Relaxed structures: Pm-3m SrTiO3(110) on R-3m B6As(01-12)

3 cells of SrTiO3(110) on 2 of B6As(01-12), with [1-10] along [01-1-1]; the film is strained by +4.7% and −3.8% in the plane and +0.1% along its normal. The learned potential PET-MAD placed the film on the substrate, for up to three pairs of terminations. DFT then relaxed up to 6 Å on each side of the interface, with the rest of the substrate held and the rest of the film rigid, and the same atoms of each slab alone.

The interface (20 As, 120 B, 63 O, 21 Sr and 21 Ti atoms), relaxed in r2SCAN+rVV10:
245
Lattice="5.3108 0 0 0 12.26 0 0 0 51.84" pbc="T T F"
B 3.676 3.069 6.803
B 3.676 9.199 6.803
B 5.069 2.263 6.908
B 5.069 3.874 6.911
B 5.069 8.393 6.908
B 5.069 10.004 6.911
As 2.545 -0.001 6.968
As 2.545 6.129 6.968
B 3.617 1.594 7.661
B 3.618 4.538 7.664
B 3.617 7.724 7.661
B 3.618 10.668 7.664
B 0.916 3.068 7.985
B 0.916 9.198 7.985
B 2.628 3.066 8.167
B 2.628 9.196 8.167
B 5.209 1.631 8.477
B 5.207 4.504 8.48
B 5.209 7.761 8.477
B 5.207 10.634 8.48
As 0.968 0.002 8.817
As 0.968 6.133 8.817
B 3.733 2.108 9.387
B 3.731 4.021 9.39
B 3.733 8.238 9.387
B 3.731 10.151 9.39
B 5.227 3.066 9.475
B 5.227 9.196 9.475
B 1.864 0 10.594
B 1.864 6.13 10.594
B 3.347 0.954 10.662
B 3.347 5.176 10.662
B 3.347 7.084 10.662
B 3.347 11.306 10.662
As 0.895 3.064 11.216
As 0.895 9.194 11.216
B 1.884 1.383 11.627
B 1.884 4.747 11.627
B 1.884 7.513 11.627
B 1.884 10.877 11.627
B 4.444 0 11.88
B 4.444 6.13 11.88
B 0.883 0 12.122
B 0.883 6.13 12.122
B 3.443 1.383 12.375
B 3.443 4.747 12.375
B 3.443 7.513 12.375
B 3.443 10.877 12.375
As 4.429 3.065 12.796
As 4.429 9.195 12.796
B 1.979 0.95 13.348
B 1.979 5.18 13.348
B 1.979 7.08 13.348
B 1.979 11.31 13.348
B 3.48 0 13.413
B 3.48 6.13 13.413
B 0.074 3.065 14.547
B 0.074 9.195 14.547
B 1.575 2.115 14.611
B 1.575 4.014 14.611
B 1.575 8.245 14.611
B 1.575 10.145 14.611
As 4.436 0 15.163
As 4.436 6.13 15.163
B 0.111 1.682 15.585
B 0.111 4.448 15.585
B 0.111 7.812 15.585
B 0.111 10.578 15.585
B 2.671 3.065 15.838
B 2.671 9.195 15.838
B 4.42 3.065 16.08
B 4.42 9.195 16.08
B 1.67 1.682 16.333
B 1.67 4.448 16.333
B 1.67 7.812 16.333
B 1.67 10.578 16.333
As 2.656 0 16.755
As 2.656 6.13 16.755
B 0.206 2.115 17.306
B 0.206 4.014 17.306
B 0.206 8.245 17.306
B 0.206 10.145 17.306
B 1.707 3.065 17.371
B 1.707 9.195 17.371
B 3.612 0 18.505
B 3.612 6.13 18.505
B 5.113 0.95 18.57
B 5.113 5.18 18.57
B 5.113 7.08 18.57
B 5.113 11.31 18.57
As 2.663 3.065 19.121
As 2.663 9.195 19.121
B 3.649 1.383 19.543
B 3.649 4.747 19.543
B 3.649 7.513 19.543
B 3.649 10.877 19.543
B 0.898 0 19.796
B 0.898 6.13 19.796
B 2.647 0 20.038
B 2.647 6.13 20.038
B 5.208 1.383 20.291
B 5.208 4.747 20.291
B 5.208 7.513 20.291
B 5.208 10.877 20.291
As 0.885 3.065 20.709
As 0.881 9.193 20.697
B 3.741 0.943 21.252
B 3.742 5.186 21.257
B 5.24 6.13 21.34
B 3.745 7.081 21.264
B 3.741 11.308 21.26
B 5.237 12.259 21.335
B 1.86 3.062 22.446
B 1.832 9.188 22.436
B 3.351 2.102 22.515
B 3.353 4.024 22.522
B 3.341 8.245 22.526
B 3.334 10.143 22.519
As 0.858 6.13 23.125
As 0.852 12.252 23.109
B 1.862 10.584 23.448
B 1.898 1.65 23.493
B 1.897 4.463 23.505
B 1.876 7.798 23.462
B 4.485 3.057 23.682
B 4.419 9.201 23.774
B 0.849 9.19 23.95
B 0.929 3.054 23.951
B 3.475 1.623 24.211
B 3.473 4.488 24.232
B 3.445 7.812 24.24
B 3.425 10.59 24.221
As 4.444 6.153 24.828
As 4.445 12.231 24.806
B 2.073 3.867 25.15
B 1.961 8.269 25.125
B 1.924 10.113 25.112
B 2.07 2.216 25.152
B 3.651 3.047 25.194
B 3.426 9.224 25.331
O 1.72 7.427 26.269
O 1.643 10.92 26.266
O 4.448 3.02 26.405
O 3.711 9.322 26.75
Sr 0.345 0.977 27.424
Ti 2.864 2.944 27.407
Sr 0.331 4.974 27.428
Ti 3.029 6.912 27.574
Sr 0.553 9.132 27.636
Ti 3.041 11.254 27.556
O 2.983 0.823 27.67
O 2.944 5.124 27.689
O 4.629 7.123 28.54
O 1.409 2.961 28.623
O 4.617 11.094 28.621
O 1.961 7.305 28.993
O 1.949 10.887 28.97
O 4.087 2.97 29.05
O 0.358 5.032 30.149
O 0.4 0.848 30.161
Ti 0.268 3.086 30.166
Ti 0.347 7.144 30.236
Ti 0.357 11.235 30.227
Sr 2.999 1.021 30.284
Sr 2.974 4.986 30.298
O 0.305 9.05 30.296
Sr 3.021 9.137 30.408
O 1.77 2.984 31.483
O 4.228 7.026 31.463
O 4.276 11.166 31.496
O 4.444 2.955 31.698
O 1.584 7.042 31.666
O 1.626 11.114 31.651
Sr 0.344 0.931 32.985
O 3 0.931 32.985
Ti 3 2.974 32.985
Sr 0.344 5.017 32.985
O 3 5.017 32.985
Ti 3 7.061 32.985
Sr 0.344 9.104 32.985
O 3 9.104 32.985
Ti 3 11.148 32.985
O 1.672 2.974 34.366
O 4.327 2.974 34.366
O 1.672 7.061 34.366
O 4.327 7.061 34.366
O 1.672 11.148 34.366
O 4.327 11.148 34.366
O 0.344 0.931 35.746
Sr 3 0.931 35.746
Ti 0.344 2.974 35.746
O 0.344 5.017 35.746
Sr 3 5.017 35.746
Ti 0.344 7.061 35.746
O 0.344 9.104 35.746
Sr 3 9.104 35.746
Ti 0.344 11.148 35.746
O 1.672 2.974 37.127
O 4.327 2.974 37.127
O 1.672 7.061 37.127
O 4.327 7.061 37.127
O 1.672 11.148 37.127
O 4.327 11.148 37.127
Sr 0.344 0.931 38.508
O 3 0.931 38.508
Ti 3 2.974 38.508
Sr 0.344 5.017 38.508
O 3 5.017 38.508
Ti 3 7.061 38.508
Sr 0.344 9.104 38.508
O 3 9.104 38.508
Ti 3 11.148 38.508
O 1.672 2.974 39.889
O 4.327 2.974 39.889
O 1.672 7.061 39.889
O 4.327 7.061 39.889
O 1.672 11.148 39.889
O 4.327 11.148 39.889
Sr 2.988 0.891 41.193
Sr 2.988 4.978 41.193
Sr 2.988 9.065 41.193
O 0.343 0.963 41.27
Ti 0.319 2.844 41.296
O 0.343 5.049 41.27
Ti 0.319 6.931 41.296
O 0.343 9.136 41.27
Ti 0.319 11.017 41.296
O 1.937 2.975 42.409
O 1.937 7.061 42.409
O 1.937 11.148 42.409
O 4.629 2.954 42.869
O 4.629 7.041 42.869
O 4.629 11.127 42.869
Ti 2.857 3.05 43.949
Ti 2.857 7.136 43.949
Ti 2.857 11.223 43.949
O 3.144 0.878 44.009
O 3.144 4.965 44.009
O 3.144 9.052 44.009
Sr 0.389 0.929 44.065
Sr 0.389 5.015 44.065
Sr 0.389 9.102 44.065
O 1.504 2.947 45.056
O 1.504 7.034 45.056
O 1.504 11.12 45.056

The strained slab of Pm-3m SrTiO3(110) alone (63 O, 21 Sr and 21 Ti atoms), relaxed in r2SCAN+rVV10:
105
Lattice="5.3108 0 0 0 12.26 0 0 0 32" pbc="T T F"
O 4.55 2.934 6.718
O 1.488 7.026 6.723
O 1.476 11.1 6.716
Sr 0.339 0.922 7.658
Sr 0.387 4.999 7.651
Sr 0.377 9.096 7.693
O 3.01 0.86 7.794
Ti 3.2 3.028 7.834
O 2.996 4.944 7.796
Ti 2.846 7.118 7.827
O 3.141 9.026 7.771
Ti 2.827 11.202 7.825
O 1.393 2.9 8.826
O 4.636 6.936 8.838
O 4.625 11.127 8.83
O 4.065 2.944 9.409
O 1.958 7.079 9.394
O 1.941 11.076 9.388
Ti 0.388 3.073 10.444
Ti 0.311 7.153 10.438
O 0.299 9.017 10.442
Ti 0.303 11.251 10.438
O 0.35 0.849 10.458
Sr 2.991 0.946 10.527
O 0.39 4.932 10.455
Sr 3.023 5.045 10.525
Sr 2.977 9.123 10.559
O 1.805 2.923 11.708
O 4.22 7.003 11.723
O 4.211 11.118 11.72
O 4.47 2.931 11.977
O 1.55 7.025 11.964
O 1.545 11.079 11.963
Sr 0.336 0.902 13.221
O 2.992 0.902 13.221
Ti 2.992 2.946 13.221
Sr 0.336 4.989 13.221
O 2.992 4.989 13.221
Ti 2.992 7.032 13.221
Sr 0.336 9.076 13.221
O 2.992 9.076 13.221
Ti 2.992 11.119 13.221
O 1.664 2.946 14.602
O 4.319 2.946 14.602
O 1.664 7.032 14.602
O 4.319 7.032 14.602
O 1.664 11.119 14.602
O 4.319 11.119 14.602
O 0.336 0.902 15.982
Sr 2.992 0.902 15.982
Ti 0.336 2.946 15.982
O 0.336 4.989 15.982
Sr 2.992 4.989 15.982
Ti 0.336 7.032 15.982
O 0.336 9.076 15.982
Sr 2.992 9.076 15.982
Ti 0.336 11.119 15.982
O 1.664 2.946 17.363
O 4.319 2.946 17.363
O 1.664 7.032 17.363
O 4.319 7.032 17.363
O 1.664 11.119 17.363
O 4.319 11.119 17.363
Sr 0.336 0.902 18.744
O 2.992 0.902 18.744
Ti 2.992 2.946 18.744
Sr 0.336 4.989 18.744
O 2.992 4.989 18.744
Ti 2.992 7.032 18.744
Sr 0.336 9.076 18.744
O 2.992 9.076 18.744
Ti 2.992 11.119 18.744
O 1.664 2.946 20.125
O 4.319 2.946 20.125
O 1.664 7.032 20.125
O 4.319 7.032 20.125
O 1.664 11.119 20.125
O 4.319 11.119 20.125
Sr 2.979 0.863 21.429
Sr 2.979 4.95 21.429
Sr 2.979 9.036 21.429
O 0.335 0.934 21.506
Ti 0.311 2.815 21.532
O 0.335 5.021 21.506
Ti 0.311 6.902 21.532
O 0.335 9.107 21.506
Ti 0.311 10.989 21.532
O 1.929 2.946 22.645
O 1.929 7.033 22.645
O 1.929 11.12 22.645
O 4.621 2.926 23.105
O 4.621 7.012 23.105
O 4.621 11.099 23.105
O 3.136 0.85 24.245
Ti 2.849 3.021 24.185
O 3.136 4.937 24.245
Ti 2.849 7.108 24.185
O 3.136 9.023 24.245
Ti 2.849 11.194 24.185
Sr 0.381 0.9 24.301
Sr 0.381 4.987 24.301
Sr 0.381 9.073 24.301
O 1.496 2.918 25.292
O 1.496 7.005 25.292
O 1.496 11.092 25.292
